Relaxed crystal structures

Zr6CN5 (C2/m), relaxed in r2SCAN:
{"group": "C2/m", "cell": {"a": 5.643, "b": 9.777, "c": 5.645, "beta": 109.46}, "sites": [["Zr", "4i", 0.2472, 0, 0.7555], ["Zr", "8j", 0.247, 0.1644, 0.2491], ["C", "2a", 0, 0, 0], ["N", "2d", 0, 0.5, 0.5], ["N", "4g", 0, 0.3329, 0], ["N", "4h", 0, 0.1657, 0.5]]}

Y3ZrN4 (C2/m), relaxed in r2SCAN:
{"group": "C2/m", "cell": {"a": 11.272, "b": 3.389, "c": 5.889, "beta": 100.25}, "sites": [["Zr", "2a", 0, 0, 0], ["Y", "4i", 0.7503, 0, 0.2483], ["Y", "2d", 0, 0.5, 0.5], ["N", "4i", 0.1218, 0, 0.3601], ["N", "4i", 0.3828, 0, 0.116]]}
